Relaxed crystal structures

Ba2RhTaO6 (Fm-3m), relaxed in r2SCAN:
{"group": "Fm-3m", "cell": {"a": 8.101}, "sites": [["Ba", "8c", 0.25, 0.25, 0.25], ["Rh", "4a", 0, 0, 0], ["Ta", "4b", 0.5, 0.5, 0.5], ["O", "24e", 0.2546, 0, 0]]}

CrTaO4 (I41md), relaxed in PBE0:
{"group": "I4_1md", "cell": {"a": 6.571, "c": 6.02}, "sites": [["Cr", "4a", 0, 0, 0], ["Ta", "4a", 0, 0, 0.5106], ["O", "8b", 0, 0.3025, 0.9949], ["O", "8b", 0, 0.3045, 0.4997]]}

GaTaO4 (I41md), relaxed in PBE0:
{"group": "I4_1md", "cell": {"a": 6.558, "c": 6.047}, "sites": [["Ga", "4a", 0, 0, 0], ["Ta", "4a", 0, 0, 0.5102], ["O", "8b", 0, 0.3, 0.9926], ["O", "8b", 0, 0.3044, 0.4994]]}

CrTaO4 (P-421m), relaxed in r2SCAN:
{"group": "P-42_1m", "cell": {"a": 4.649, "c": 6.03}, "sites": [["Cr", "2c", 0, 0.5, 0.1244], ["Ta", "2c", 0, 0.5, 0.6403], ["O", "4e", 0.1955, 0.6955, 0.3777], ["O", "4e", 0.1991, 0.6991, 0.8722]]}

MgTa2O6 (P42/mnm), relaxed in PBE0:
{"group": "P4_2/mnm", "cell": {"a": 4.722, "c": 9.187}, "sites": [["Mg", "2a", 0, 0, 0], ["Ta", "4e", 0, 0, 0.3321], ["O", "4f", 0.3117, 0.3117, 0], ["O", "8j", 0.2975, 0.2975, 0.3238]]}

Ta2VO6 (P42/mnm), relaxed in PBE0:
{"group": "P4_2/mnm", "cell": {"a": 4.775, "c": 9.14}, "sites": [["V", "2a", 0, 0, 0], ["Ta", "4e", 0, 0, 0.3305], ["O", "4f", 0.3142, 0.3142, 0], ["O", "8j", 0.2949, 0.2949, 0.3225]]}

CrTaO4 (P-421m), relaxed in r2SCAN:
{"group": "P-42_1m", "cell": {"a": 4.642, "c": 12.096}, "sites": [["Cr", "2c", 0, 0.5, 0.0665], ["Cr", "2c", 0, 0.5, 0.308], ["Ta", "2c", 0, 0.5, 0.5668], ["Ta", "2c", 0, 0.5, 0.8254], ["O", "4e", 0.1979, 0.6979, 0.1891], ["O", "4e", 0.1963, 0.6963, 0.4389], ["O", "4e", 0.1969, 0.6969, 0.686], ["O", "4e", 0.1997, 0.6997, 0.9377]]}

AlTaO4 (P-421m), relaxed in r2SCAN:
{"group": "P-42_1m", "cell": {"a": 4.562, "c": 11.879}, "sites": [["Al", "2c", 0, 0.5, 0.0688], ["Al", "2c", 0, 0.5, 0.3056], ["Ta", "2c", 0, 0.5, 0.568], ["Ta", "2c", 0, 0.5, 0.8283], ["O", "4e", 0.1932, 0.6932, 0.1881], ["O", "4e", 0.192, 0.692, 0.4332], ["O", "4e", 0.203, 0.703, 0.6866], ["O", "4e", 0.2024, 0.7024, 0.9428]]}

CrTaO4 (Pbcn), relaxed in r2SCAN:
{"group": "Pbcn", "cell": {"a": 4.516, "b": 11.55, "c": 4.855}, "sites": [["Cr", "4c", 0, 0.0632, 0.25], ["Ta", "4c", 0, 0.3271, 0.25], ["O", "8d", 0.2286, 0.19, 0.0767], ["O", "8d", 0.2429, 0.0613, 0.5833]]}

CrTaO4 (P2/c), relaxed in r2SCAN:
{"group": "P2/c", "cell": {"a": 4.579, "b": 5.574, "c": 5.01, "beta": 89.39}, "sites": [["Cr", "2f", 0.5, 0.6487, 0.25], ["Ta", "2e", 0, 0.1741, 0.25], ["O", "4g", 0.2271, 0.1147, 0.9198], ["O", "4g", 0.2711, 0.3862, 0.418]]}
